Relaxed point defects in Ge2Li4ZnTeSe6 (Cc)

Each is one defect in a periodic cell, named by the atoms that it adds and removes. Nearby atoms may have rearranged, and its site needn't be the most stable one. Unless it was free, the lattice is the bulk crystal's, which may come from another functional.

Se in place of one Li atom (Ge8Li15Se25Te4Zn4, charge +2, atomic moments summing to 0.6 μB), loosely relaxed in r2SCAN+rVV10:
56
Lattice="-9.1024 -3.473 0.0294 0.7603 0 -10.6174 9.1024 -10.419 -0.0294" pbc="T T T"
Ge 0.704 -11.751 -10.359
Se -4.62 -4.387 -10.4
Se 4.079 -7.887 -10.337
Ge 4.696 -5.66 -10.101
Ge -4.316 -2.098 -9.876
Se -1.106 -5.91 -9.707
Se 7.87 -9.324 -9.598
Zn -0.622 -8.299 -9.197
Te 2.648 -4.3 -9.124
Zn -0.782 -1.259 -9.043
Te 2.662 -11.669 -8.651
Se -2.819 -8.891 -8.319
Li -5.814 -5.093 -8.251
Li 3.282 -8.925 -8.216
Se -2.778 -2.2 -8.088
Li 6.772 -7.812 -7.836
Li -2.184 -4.663 -7.69
Se 1.047 -8.078 -7.381
Se 0.989 -1.181 -7.347
Li 1.764 -5.743 -6.812
Se 5.137 -9.298 -6.503
Se -4.204 -5.815 -6.542
Li 1.64 -12.905 -6.285
Se -0.281 -11.315 -6.209
Li -3.494 -8.156 -5.999
Li 5.617 -11.716 -5.881
Se -0.291 -4.555 -5.941
Ge 0.284 -9.147 -5.423
Ge 0.276 -2.332 -5.428
Se 3.633 -5.927 -5.16
Zn 7.289 -9.194 -4.977
Se -5.451 -2.419 -4.829
Ge 4.241 -8.102 -4.668
Ge -4.776 -4.632 -4.645
Se -1.554 -8.098 -4.404
Se -1.408 -1.11 -4.32
Zn -1.091 -5.721 -3.943
Te 2.183 -9.365 -3.63
Te 2.253 -2.514 -3.643
Se 6.014 -8.32 -3.098
Se -3.092 -4.727 -2.998
Li 2.829 -5.207 -2.923
Li 2.75 -12.063 -2.686
Li -2.916 -2.251 -2.54
Li -2.411 -9.448 -2.354
Se 0.543 -5.752 -2.074
Se 0.567 -13.049 -1.701
Se -4.393 -8.185 -1.418
Li 1.35 -8.027 -1.254
Se 4.531 -11.299 -1.166
Li -3.618 -5.922 -0.883
Li 5.322 -8.978 -0.73
Se -7.826 -4.643 -0.612
Se -0.567 -9.588 -0.53
Se -1.132 -2.507 -0.548
Ge -0.154 -4.668 -0.108

Se in place of one Li atom (Ge8Li15Se25Te4Zn4, charge -2, atomic moments summing to 0.6 μB), loosely relaxed in r2SCAN+rVV10:
56
Lattice="-9.1024 -3.473 0.0294 0.7603 0 -10.6174 9.1024 -10.419 -0.0294" pbc="T T T"
Se -4.731 -4.314 -10.477
Se 4.131 -8.049 -10.415
Ge 4.739 -5.844 -9.942
Ge -4.284 -2.072 -9.94
Se 7.944 -9.224 -9.833
Se -1.362 -5.871 -9.564
Zn -0.592 -1.114 -9.193
Zn -0.757 -8.156 -9.01
Te 2.6 -11.567 -8.895
Te 2.689 -4.708 -8.887
Li -6.008 -5.472 -8.564
Li 3.188 -8.897 -8.281
Se -2.734 -9.241 -8.159
Se -2.742 -1.88 -8.15
Li 7.004 -8.107 -7.7
Li -2.186 -4.345 -7.676
Se 1.02 -8.075 -7.281
Se 1.024 -1.192 -7.31
Se -4.12 -5.687 -6.778
Se 4.993 -9.156 -6.601
Li 1.844 -12.831 -6.483
Li 1.726 -5.786 -6.545
Li -3.534 -8.047 -6.099
Se -0.23 -11.473 -5.958
Li 5.502 -11.499 -5.938
Se -0.325 -4.447 -5.889
Ge 0.348 -9.243 -5.342
Ge 0.296 -2.227 -5.313
Se 3.649 -5.761 -4.997
Ge -4.795 -4.715 -4.796
Se -5.399 -2.449 -4.762
Ge 4.265 -7.993 -4.717
Se -1.545 -8.124 -4.451
Se -1.539 -1.063 -4.367
Zn 7.991 -9.096 -3.965
Zn -1.039 -5.76 -3.927
Te 2.353 -9.451 -3.654
Te 2.232 -2.275 -3.554
Se -3.145 -4.886 -3.064
Se 5.983 -8.119 -3.047
Li 2.722 -4.951 -2.822
Li -3.021 -2.367 -2.699
Se 0.626 -12.064 -2.273
Li -2.437 -9.263 -2.276
Li -6.403 -3.086 -2.166
Se 0.509 -5.811 -2.053
Se 4.382 -11.433 -1.382
Li 1.389 -8.062 -1.347
Se -4.48 -8.183 -1.227
Li 5.29 -9.182 -0.892
Li -3.757 -5.872 -0.811
Se -1.277 -2.473 -0.618
Se -0.664 -9.241 -0.408
Se 1.051 -1.376 -0.248
Ge -0.084 -11.524 -0.103
Ge -0.267 -4.682 -0.002

Se in place of one Zn atom (Ge8Li16Se25Te4Zn3, charge +2), loosely relaxed in r2SCAN+rVV10:
56
Lattice="-9.1024 -3.473 0.0294 0.7603 0 -10.6174 9.1024 -10.419 -0.0294" pbc="T T T"
Ge 0.665 -4.774 -10.596
Se 3.995 -7.957 -10.426
Se -5.045 -4.506 -10.384
Ge 4.694 -5.773 -10.07
Ge -4.525 -2.279 -10.135
Se 7.853 -9.11 -9.74
Se -1.199 -5.837 -9.67
Se -0.724 -1.184 -9.173
Zn -0.744 -8.218 -9.12
Te 2.625 -11.454 -8.919
Te 2.624 -4.565 -8.902
Se -2.811 -9.133 -8.278
Se -2.813 -2.168 -8.304
Li 3.233 -8.735 -8.216
Li -5.867 -5.4 -8.23
Li -2.117 -4.629 -7.593
Li 6.844 -7.974 -7.501
Se 0.954 -8.164 -7.341
Se 1.072 -1.204 -7.146
Li 1.715 -12.716 -6.566
Se 4.973 -9.356 -6.603
Li 1.706 -5.894 -6.578
Se -4.09 -5.847 -6.598
Li -3.456 -8.182 -6.021
Li 5.737 -11.595 -5.931
Se -0.314 -11.454 -5.861
Se -0.293 -4.526 -5.84
Ge 0.279 -9.218 -5.341
Ge 0.311 -2.347 -5.196
Se 3.706 -5.948 -5.125
Se -5.347 -2.467 -5.15
Ge 4.308 -8.151 -4.737
Ge -4.763 -4.677 -4.722
Se -1.549 -8.101 -4.368
Se -1.476 -1.134 -4.278
Zn 8.005 -9.128 -3.893
Zn -1.14 -5.737 -3.881
Te 2.226 -9.308 -3.607
Te 2.322 -2.42 -3.56
Li 2.818 -11.972 -3.033
Se 5.927 -8.3 -2.998
Se -3.169 -4.808 -2.969
Li 2.877 -5.133 -2.942
Li -2.609 -9.378 -2.382
Li -2.69 -2.427 -2.434
Se 0.577 -12.687 -2.016
Se 0.559 -5.648 -2.05
Se 4.609 -11.52 -1.343
Se -4.476 -8.068 -1.28
Li 1.254 -7.979 -1.33
Li -7.789 -4.548 -1.284
Li 5.13 -9.167 -0.8
Li -3.843 -5.742 -0.732
Se -0.77 -9.363 -0.554
Se -0.761 -2.512 -0.631
Ge -0.033 -11.532 -0.082

Se in place of one Zn atom (Ge8Li16Se25Te4Zn3, charge +1, atomic moments summing to 0.7 μB), loosely relaxed in r2SCAN+rVV10:
56
Lattice="-9.1024 -3.473 0.0294 0.7603 0 -10.6174 9.1024 -10.419 -0.0294" pbc="T T T"
Se 4.026 -7.968 -10.375
Se -5.132 -4.539 -10.369
Ge -4.567 -2.318 -10.083
Ge 4.702 -5.773 -10.04
Se 7.809 -8.922 -9.687
Se -1.173 -5.838 -9.695
Se -1.005 -1.235 -9.549
Zn -0.729 -8.207 -9.154
Te 2.593 -11.476 -8.891
Te 2.617 -4.557 -8.921
Se -2.799 -9.07 -8.255
Se -2.822 -2.273 -8.334
Li 3.233 -8.797 -8.195
Li -5.959 -5.362 -8.165
Li -2.072 -4.674 -7.58
Li 6.898 -7.913 -7.483
Se 0.961 -8.173 -7.337
Se 0.962 -1.155 -7.205
Se 5.025 -9.32 -6.602
Li 1.699 -5.89 -6.598
Se -4.107 -5.833 -6.605
Li 1.754 -12.777 -6.516
Li 5.789 -11.592 -5.996
Li -3.466 -8.154 -5.998
Se -0.281 -11.47 -5.821
Se -0.269 -4.501 -5.819
Ge 0.297 -9.229 -5.331
Ge 0.334 -2.276 -5.257
Se 3.696 -5.947 -5.128
Se -5.286 -2.447 -5.088
Ge 4.331 -8.143 -4.73
Ge -4.75 -4.68 -4.705
Se -1.529 -8.095 -4.377
Se -1.483 -1.137 -4.269
Zn 7.999 -9.15 -3.859
Zn -1.084 -5.725 -3.873
Te 2.267 -9.336 -3.618
Te 2.304 -2.369 -3.552
Li 2.796 -12.01 -2.985
Se 5.933 -8.262 -2.977
Li 2.901 -5.057 -2.954
Se -3.159 -4.879 -2.955
Li -2.755 -2.47 -2.496
Li -2.551 -9.348 -2.344
Se 0.636 -5.746 -2.076
Se 0.544 -12.661 -1.958
Se 4.585 -11.548 -1.3
Se -4.455 -8.083 -1.258
Li 1.368 -8.01 -1.343
Li -7.868 -4.548 -1.267
Li 5.174 -9.162 -0.765
Se -0.775 -2.642 -0.774
Li -3.892 -5.733 -0.689
Se -0.672 -9.275 -0.575
Ge -0.106 -11.483 -0.029
Ge -0.057 -4.816 -0.039

Te in place of one Li atom (Ge8Li15Se24Te5Zn4, charge +1), loosely relaxed in r2SCAN+rVV10:
56
Lattice="-9.1024 -3.473 0.0294 0.7603 0 -10.6174 9.1024 -10.419 -0.0294" pbc="T T T"
Ge 0.648 -11.686 -10.499
Se -4.545 -4.354 -10.491
Se 3.908 -7.854 -10.353
Ge 4.652 -5.673 -10.092
Ge -4.298 -2.082 -9.925
Se -1.123 -5.969 -9.676
Se 7.857 -9.25 -9.604
Zn -0.696 -8.343 -9.175
Te 2.608 -4.244 -9.127
Zn -0.808 -1.17 -8.984
Te 2.626 -11.617 -8.786
Se -2.845 -9.052 -8.306
Li -5.73 -4.972 -8.27
Li 3.236 -8.906 -8.2
Se -2.839 -2.088 -8.072
Li -2.112 -4.525 -7.737
Li 6.892 -7.92 -7.611
Se 0.98 -8.204 -7.355
Se 1.008 -1.212 -7.353
Li 1.779 -5.848 -6.786
Se -4.036 -5.81 -6.726
Se 5.047 -9.269 -6.564
Li 1.727 -12.881 -6.433
Li -3.499 -8.151 -6.032
Se -0.241 -4.563 -5.994
Li 5.585 -11.57 -5.913
Se -0.267 -11.471 -5.89
Ge 0.376 -2.365 -5.402
Ge 0.309 -9.225 -5.339
Se 3.642 -5.924 -5.117
Se -5.377 -2.445 -4.961
Ge -4.741 -4.696 -4.824
Ge 4.294 -8.109 -4.711
Se -1.536 -8.113 -4.4
Se -1.481 -1.266 -4.394
Zn 7.78 -9.304 -4.198
Zn -1.063 -5.72 -4.013
Te -6.792 -5.798 -3.658
Te 2.248 -9.387 -3.599
Se -3.101 -4.806 -3.106
Se 5.958 -8.3 -2.998
Li 2.801 -4.956 -2.993
Li 2.805 -12.176 -2.781
Li -2.92 -2.358 -2.561
Li -2.482 -9.409 -2.368
Se 0.55 -5.664 -2.116
Se 0.523 -13 -1.806
Se -4.433 -8.155 -1.383
Li 1.278 -7.969 -1.368
Se 4.56 -11.296 -1.232
Li -3.568 -5.913 -0.919
Li 5.196 -8.959 -0.652
Se -0.636 -9.5 -0.57
Te -7.958 -4.744 -0.383
Se -1.364 -2.613 -0.44
Ge -0.213 -4.706 -0.109

Te in place of one Li atom (Ge8Li15Se24Te5Zn4, charge +3), relaxed in r2SCAN+rVV10:
56
Lattice="-9.1024 -3.473 0.0294 0.7603 0 -10.6174 9.1024 -10.419 -0.0294" pbc="T T T"
Se 3.973 -7.82 -10.576
Ge 0.619 -11.52 -10.463
Se -5.256 -4.405 -10.537
Ge 4.687 -5.661 -10.054
Ge -4.519 -2.143 -10.02
Se -1.222 -5.863 -9.751
Se 7.9 -9.278 -9.679
Zn -0.776 -8.202 -9.092
Zn -0.862 -1.181 -8.96
Te 2.598 -4.51 -8.897
Te 2.623 -11.384 -8.797
Li 3.322 -8.662 -8.298
Se -2.892 -2.316 -8.265
Se -2.846 -9.101 -8.245
Li -5.999 -5.308 -8.245
Li -2.143 -4.669 -7.679
Li 6.927 -7.986 -7.649
Se 0.993 -8.11 -7.388
Se 0.916 -1.108 -7.288
Se 5.078 -9.4 -6.65
Se -4.143 -5.831 -6.662
Li 1.786 -12.776 -6.495
Li 1.748 -5.872 -6.55
Li 5.636 -11.729 -5.989
Li -3.457 -8.146 -6.002
Se -0.245 -11.405 -5.944
Se -0.329 -4.534 -5.917
Ge 0.319 -9.164 -5.394
Ge 0.462 -2.396 -5.383
Se 3.744 -5.969 -5.036
Se -5.394 -2.487 -4.917
Ge 4.369 -8.188 -4.813
Ge -4.691 -4.683 -4.728
Se -1.509 -8.083 -4.383
Zn 7.991 -8.998 -4.028
Se -1.062 -1.131 -3.987
Zn -1.044 -5.733 -3.883
Te 2.513 -2.842 -3.791
Te 2.245 -9.269 -3.622
Se 5.941 -8.336 -3.019
Se -3.096 -4.811 -2.997
Li 2.928 -11.829 -2.891
Li 3.157 -6.21 -2.508
Li -2.804 -2.402 -2.456
Li -2.615 -9.354 -2.396
Se 0.644 -5.542 -2.09
Se 0.584 -12.336 -2.023
Te 0.957 -1.151 -1.758
Se -4.514 -7.997 -1.306
Li 1.074 -7.956 -1.316
Se 4.647 -11.399 -1.225
Li -3.899 -5.682 -0.783
Li 5.237 -9.039 -0.684
Se -0.835 -9.39 -0.511
Se -1.006 -2.529 -0.391
Ge -0.087 -4.785 -0.006

Te in place of one Li atom (Ge8Li15Se24Te5Zn4, charge -1), relaxed in r2SCAN+rVV10:
56
Lattice="-9.1024 -3.473 0.0294 0.7603 0 -10.6174 9.1024 -10.419 -0.0294" pbc="T T T"
Ge 0.523 -4.82 -10.582
Se -4.613 -4.309 -10.481
Se 4.053 -8.026 -10.424
Ge 4.637 -5.815 -10.016
Ge -4.258 -2.048 -9.941
Se 7.92 -9.238 -9.817
Se -1.262 -5.939 -9.532
Zn -0.637 -1.103 -9.066
Zn -0.804 -8.273 -8.995
Te 2.594 -11.563 -8.932
Te 2.535 -4.661 -8.882
Li -5.895 -5.438 -8.482
Li 3.156 -8.901 -8.268
Se -2.901 -9.171 -8.186
Se -2.776 -1.876 -8.094
Li 6.939 -8.041 -7.725
Li -2.14 -4.334 -7.66
Se 0.964 -8.131 -7.286
Se 1.05 -1.232 -7.296
Se -4.045 -5.731 -6.776
Se 4.971 -9.145 -6.612
Li 1.787 -12.822 -6.515
Li 1.646 -5.85 -6.53
Li -3.525 -8.056 -6.005
Se -0.292 -11.457 -5.95
Li 5.519 -11.451 -5.884
Se -0.31 -4.426 -5.841
Ge 0.336 -9.257 -5.315
Ge 0.317 -2.196 -5.265
Se 3.601 -5.749 -5.034
Ge -4.78 -4.676 -4.853
Se -5.407 -2.421 -4.852
Ge 4.226 -7.98 -4.742
Se -1.526 -8.11 -4.387
Se -1.533 -1.059 -4.313
Zn 7.976 -9.081 -3.941
Zn -1.075 -5.725 -3.916
Te 2.338 -9.455 -3.636
Te -6.804 -5.699 -3.508
Se 5.934 -8.113 -3.067
Se -3.161 -4.845 -3.077
Li 2.714 -4.899 -2.863
Li -2.793 -2.391 -2.537
Se 0.642 -12.044 -2.296
Li -2.497 -9.279 -2.267
Li -6.207 -2.867 -2.335
Se 0.516 -5.781 -1.995
Se 4.518 -11.418 -1.371
Li 1.312 -8.107 -1.353
Se -4.525 -8.117 -1.241
Li 5.264 -9.112 -0.877
Li -3.653 -5.858 -0.817
Se -0.73 -9.296 -0.401
Se -1.322 -2.733 -0.401
Te 1.071 -1.369 -0.267
Ge -0.099 -11.568 -0.13

Te in place of one Li atom (Ge8Li15Se24Te5Zn4, charge -3), relaxed in r2SCAN+rVV10:
56
Lattice="-9.1024 -3.473 0.0294 0.7603 0 -10.6174 9.1024 -10.419 -0.0294" pbc="T T T"
Ge 0.545 -4.361 -10.57
Se 4.277 -8.136 -10.458
Se -4.727 -4.423 -10.479
Ge -4.351 -2.169 -9.98
Ge 4.866 -5.934 -9.872
Se 7.906 -9.114 -9.799
Se -1.286 -5.83 -9.546
Zn -0.724 -1.072 -9.346
Zn -0.689 -8.064 -9.006
Te 2.576 -11.591 -8.899
Te 2.794 -4.952 -8.798
Li -5.915 -5.715 -8.536
Li 3.205 -8.869 -8.333
Se -2.798 -1.892 -8.198
Se -2.567 -9.292 -8.128
Li -2.109 -4.35 -7.714
Li 7.04 -8.133 -7.603
Se 1.003 -1.339 -7.483
Se 1.072 -8.059 -7.234
Se -4.016 -5.714 -6.824
Li 1.809 -12.975 -6.591
Se 4.96 -9.119 -6.587
Li 1.819 -5.799 -6.435
Li -3.503 -8.095 -6.142
Li 5.461 -11.482 -6.018
Se -0.171 -11.489 -5.921
Se -0.293 -4.499 -5.895
Ge 0.323 -2.26 -5.401
Ge 0.371 -9.234 -5.321
Se 3.724 -5.73 -4.879
Ge -4.751 -4.745 -4.867
Se -5.407 -2.474 -4.867
Ge 4.241 -7.987 -4.675
Se -1.541 -1.077 -4.504
Se -1.526 -8.127 -4.427
Zn 7.971 -9.141 -3.991
Zn -0.985 -5.736 -3.87
Te 2.326 -9.427 -3.581
Te -6.818 -5.778 -3.587
Se -3.144 -4.857 -3.1
Se 5.982 -8.172 -3.043
Li -3.201 -2.281 -2.891
Li 2.765 -4.953 -2.704
Se 0.57 -12.004 -2.315
Li -2.398 -9.297 -2.256
Li -6.423 -3.04 -2.325
Se 0.52 -5.693 -2.007
Se 4.154 -11.475 -1.419
Li 1.442 -7.897 -1.262
Se -4.396 -8.208 -1.154
Li 5.362 -9.36 -0.936
Li -3.634 -5.88 -0.785
Se -1.694 -2.281 -0.843
Se -0.591 -9.182 -0.401
Te 0.84 -1.42 -0.427
Ge -0.1 -11.481 -0.123

Te in place of one Li atom (Ge8Li15Se24Te5Zn4, charge +2, atomic moments summing to 0.6 μB), loosely relaxed in r2SCAN+rVV10:
56
Lattice="-9.1024 -3.473 0.0294 0.7603 0 -10.6174 9.1024 -10.419 -0.0294" pbc="T T T"
Ge 0.706 -11.741 -10.42
Se 4.015 -7.847 -10.353
Se -4.457 -4.375 -10.374
Ge 4.696 -5.641 -10.108
Ge -4.286 -2.066 -9.889
Se -1.096 -5.954 -9.652
Se 7.88 -9.313 -9.621
Zn -0.614 -8.332 -9.172
Te 2.649 -4.22 -9.165
Zn -0.783 -1.229 -9.006
Te 2.655 -11.688 -8.688
Se -2.822 -8.932 -8.318
Li 3.301 -8.948 -8.224
Li -5.743 -4.907 -8.2
Se -2.799 -2.122 -8.052
Li 6.797 -7.843 -7.82
Li -2.194 -4.595 -7.696
Se 1.065 -8.112 -7.377
Se 1 -1.201 -7.328
Li 1.768 -5.758 -6.821
Se -4.176 -5.799 -6.56
Se 5.142 -9.312 -6.499
Li 1.636 -12.909 -6.296
Se -0.28 -11.334 -6.186
Li -3.496 -8.144 -6.023
Se -0.288 -4.562 -5.968
Li 5.578 -11.716 -5.83
Ge 0.291 -9.161 -5.416
Ge 0.279 -2.353 -5.405
Se 3.635 -5.926 -5.165
Zn 7.291 -9.207 -4.943
Se -5.48 -2.45 -4.816
Ge 4.246 -8.098 -4.676
Ge -4.788 -4.661 -4.644
Se -1.554 -8.102 -4.421
Se -1.419 -1.131 -4.319
Zn -1.098 -5.724 -3.982
Te 2.267 -2.567 -3.657
Te 2.189 -9.354 -3.626
Se 6.001 -8.314 -3.086
Se -3.088 -4.741 -3.017
Li 2.841 -5.289 -2.91
Li 2.74 -12.037 -2.684
Li -2.941 -2.271 -2.549
Li -2.42 -9.439 -2.373
Se 0.518 -5.721 -2.087
Se 0.542 -12.997 -1.774
Se -4.399 -8.162 -1.425
Li 1.297 -8.005 -1.284
Se 4.545 -11.267 -1.182
Li -3.527 -5.941 -0.893
Li 5.288 -8.937 -0.712
Te -7.801 -4.777 -0.565
Se -0.591 -9.568 -0.535
Se -1.255 -2.575 -0.502
Ge -0.193 -4.707 -0.094

Te in place of one Li atom (Ge8Li15Se24Te5Zn4, charge -2, atomic moments summing to 0.6 μB), loosely relaxed in r2SCAN+rVV10:
56
Lattice="-9.1024 -3.473 0.0294 0.7603 0 -10.6174 9.1024 -10.419 -0.0294" pbc="T T T"
Ge 0.496 -4.683 -10.615
Se -4.684 -4.326 -10.525
Se 4.132 -8.057 -10.434
Ge -4.293 -2.075 -9.974
Se 7.919 -9.209 -9.85
Ge 4.747 -5.859 -9.936
Se -1.317 -5.913 -9.551
Zn -0.655 -1.113 -9.207
Zn -0.738 -8.192 -9.001
Te 2.594 -11.58 -8.927
Te 2.709 -4.749 -8.844
Li -5.91 -5.524 -8.533
Li 3.196 -8.913 -8.302
Se -2.725 -9.259 -8.156
Se -2.786 -1.879 -8.149
Li 7.013 -8.113 -7.7
Li -2.122 -4.332 -7.707
Se 1.029 -1.264 -7.37
Se 1.039 -8.102 -7.278
Se -4.03 -5.704 -6.816
Se 4.991 -9.144 -6.613
Li 1.842 -12.889 -6.535
Li 1.73 -5.816 -6.519
Li -3.509 -8.065 -6.098
Se -0.208 -11.492 -5.973
Li 5.514 -11.468 -5.936
Se -0.302 -4.452 -5.891
Ge 0.365 -9.264 -5.343
Ge 0.322 -2.229 -5.321
Se 3.662 -5.749 -4.988
Ge -4.757 -4.738 -4.85
Se -5.369 -2.465 -4.827
Ge 4.268 -7.985 -4.725
Se -1.518 -8.134 -4.451
Se -1.523 -1.067 -4.375
Zn 7.999 -9.104 -3.982
Zn -1.01 -5.759 -3.934
Te 2.36 -9.443 -3.653
Te -6.813 -5.736 -3.561
Se 5.994 -8.119 -3.065
Se -3.13 -4.901 -3.098
Li 2.738 -4.936 -2.813
Li -3.041 -2.377 -2.762
Se 0.635 -12.027 -2.31
Li -2.444 -9.262 -2.279
Li -6.3 -2.955 -2.322
Se 0.525 -5.794 -2.054
Se 4.373 -11.417 -1.413
Li 1.382 -8.049 -1.353
Se -4.473 -8.173 -1.208
Li 5.283 -9.17 -0.919
Li -3.679 -5.877 -0.817
Se -1.539 -2.594 -0.595
Se -0.664 -9.245 -0.417
Te 0.944 -1.399 -0.355
Ge -0.092 -11.527 -0.13

Te in place of one Zn atom (Ge8Li16Se24Te5Zn3, charge +2), loosely relaxed in r2SCAN+rVV10:
56
Lattice="-9.1024 -3.473 0.0294 0.7603 0 -10.6174 9.1024 -10.419 -0.0294" pbc="T T T"
Se 4.026 -7.964 -10.387
Se -5.091 -4.535 -10.386
Ge 4.702 -5.767 -10.069
Ge -4.553 -2.319 -10.059
Se 7.788 -8.926 -9.746
Se -1.176 -5.813 -9.703
Te -0.758 -1.149 -9.22
Zn -0.731 -8.186 -9.15
Te 2.588 -11.455 -8.904
Te 2.615 -4.591 -8.935
Se -2.803 -9.065 -8.286
Li 3.225 -8.754 -8.201
Li -5.88 -5.445 -8.235
Se -2.923 -2.267 -8.189
Li -2.12 -4.681 -7.592
Li 6.835 -7.894 -7.49
Se 0.953 -8.157 -7.346
Se 1.078 -1.188 -7.14
Se 5 -9.333 -6.618
Li 1.702 -5.889 -6.595
Se -4.115 -5.85 -6.589
Li 1.727 -12.705 -6.528
Li -3.465 -8.178 -6.018
Li 5.667 -11.586 -5.905
Se -0.315 -11.451 -5.866
Se -0.297 -4.524 -5.841
Ge 0.289 -9.219 -5.349
Ge 0.294 -2.345 -5.185
Se 3.699 -5.942 -5.139
Se -5.38 -2.469 -5.054
Ge 4.312 -8.141 -4.753
Ge -4.759 -4.683 -4.703
Se -1.55 -8.114 -4.388
Se -1.495 -1.114 -4.302
Zn 8.003 -9.115 -3.895
Zn -1.123 -5.758 -3.88
Te 2.253 -9.329 -3.626
Te 2.322 -2.43 -3.551
Se 5.925 -8.282 -3.006
Li 2.878 -5.135 -2.953
Se -3.161 -4.845 -2.961
Li 2.849 -11.963 -2.925
Li -2.685 -2.46 -2.47
Li -2.59 -9.363 -2.375
Se 0.601 -5.772 -2.087
Se 0.559 -12.659 -1.997
Se -4.477 -8.075 -1.289
Li 1.35 -8.028 -1.335
Li -7.787 -4.531 -1.321
Se 4.686 -11.561 -1.241
Li 5.114 -9.155 -0.829
Se -0.688 -2.593 -0.782
Li -3.859 -5.749 -0.717
Se -0.718 -9.28 -0.591
Ge -0.066 -11.459 -0.084
Ge -0.052 -4.814 -0.057

Te in place of one Zn atom (Ge8Li16Se24Te5Zn3, charge +1, atomic moments summing to 0.6 μB), loosely relaxed in r2SCAN+rVV10:
56
Lattice="-9.1024 -3.473 0.0294 0.7603 0 -10.6174 9.1024 -10.419 -0.0294" pbc="T T T"
Se 4.057 -7.979 -10.32
Se -5.139 -4.558 -10.31
Ge 4.716 -5.769 -10.031
Ge -4.59 -2.339 -10.011
Se 7.716 -8.734 -9.682
Se -1.141 -5.801 -9.729
Te -0.992 -1.084 -9.72
Zn -0.713 -8.16 -9.171
Te 2.613 -4.58 -8.951
Te 2.57 -11.471 -8.849
Se -2.782 -9.011 -8.259
Se -2.838 -2.243 -8.283
Li 3.238 -8.792 -8.156
Li -6.029 -5.387 -8.129
Li -2.068 -4.67 -7.596
Li 6.889 -7.83 -7.41
Se 0.964 -8.172 -7.334
Se 0.873 -1.17 -7.217
Se 5.053 -9.305 -6.597
Li 1.677 -5.875 -6.612
Se -4.119 -5.822 -6.624
Li 1.768 -12.833 -6.495
Li 5.755 -11.585 -5.967
Li -3.477 -8.132 -6.004
Se -0.256 -11.49 -5.811
Se -0.291 -4.496 -5.803
Ge 0.301 -9.238 -5.335
Se 3.686 -5.942 -5.152
Ge 0.305 -2.271 -5.235
Se -5.29 -2.46 -5.038
Ge 4.329 -8.131 -4.736
Ge -4.746 -4.703 -4.702
Se -1.534 -8.111 -4.396
Se -1.513 -1.125 -4.25
Zn 7.983 -9.149 -3.856
Zn -1.056 -5.747 -3.855
Te 2.285 -9.37 -3.632
Te 2.305 -2.366 -3.563
Se 5.93 -8.229 -2.98
Li 2.896 -5.049 -2.976
Se -3.161 -4.935 -2.952
Li 2.75 -12.054 -2.949
Li -2.766 -2.527 -2.51
Li -2.525 -9.325 -2.332
Se 0.69 -5.889 -2.102
Se 0.49 -12.689 -1.9
Se 4.576 -11.595 -1.258
Se -4.458 -8.095 -1.265
Li 1.465 -8.086 -1.329
Li -7.797 -4.561 -1.277
Se -0.64 -2.725 -0.99
Li 5.134 -9.158 -0.815
Li -3.906 -5.745 -0.672
Se -0.625 -9.227 -0.588
Ge -0.011 -4.838 -0.124
Ge -0.121 -11.432 -0.006

Li in place of one Se atom (Ge8Li17Se23Te4Zn4, charge +1), loosely relaxed in r2SCAN+rVV10:
56
Lattice="-9.1024 -3.473 0.0294 0.7603 0 -10.6174 9.1024 -10.419 -0.0294" pbc="T T T"
Se -4.97 -4.463 -10.551
Se 4.059 -8.106 -10.367
Ge -4.339 -2.154 -10.432
Ge 4.536 -5.834 -9.958
Se 7.867 -9.367 -9.782
Se -1.228 -5.873 -9.652
Zn -0.752 -8.23 -9.115
Zn -0.786 -1.34 -9.047
Te 2.63 -11.689 -8.941
Te 2.549 -4.556 -8.896
Li -5.835 -5.254 -8.36
Se -2.932 -2.126 -8.375
Se -2.819 -9.269 -8.272
Li 3.183 -9.066 -8.208
Li -2.247 -4.479 -7.675
Li 6.915 -8.181 -7.61
Se 0.995 -1.213 -7.356
Se 0.981 -8.227 -7.339
Se -4.147 -5.803 -6.611
Li 1.779 -12.844 -6.466
Se 4.978 -9.358 -6.517
Li 1.737 -5.948 -6.535
Li 5.612 -11.72 -6.087
Li -3.481 -8.165 -6.068
Se -0.313 -4.557 -5.92
Se -0.321 -11.546 -5.834
Ge 0.303 -9.319 -5.361
Ge 0.329 -2.34 -5.389
Se 3.739 -5.962 -5.01
Se -5.352 -2.451 -4.847
Ge 4.294 -8.188 -4.651
Ge -4.782 -4.706 -4.676
Se -1.516 -1.19 -4.452
Se -1.51 -8.123 -4.45
Zn -1.07 -5.745 -3.915
Zn 7.995 -9.243 -3.849
Te 2.227 -9.395 -3.555
Te 2.237 -2.421 -3.609
Se -3.151 -4.955 -2.956
Li 2.809 -5.066 -2.891
Se 5.892 -8.47 -2.847
Li 2.912 -12.083 -2.685
Li -2.533 -9.446 -2.58
Li -2.286 -2.65 -2.548
Se 0.588 -12.732 -2.014
Se 0.548 -5.784 -2.004
Li 1.255 -8.085 -1.258
Se -4.445 -8.312 -1.218
Li -7.819 -4.628 -1.24
Li 5.069 -9.863 -0.753
Li -3.889 -5.901 -0.718
Se -0.791 -9.483 -0.533
Se -0.783 -2.474 -0.507
Li 5.95 -7.212 -0.196
Ge -0.077 -11.701 0.001
Ge -0.185 -4.723 -0.031
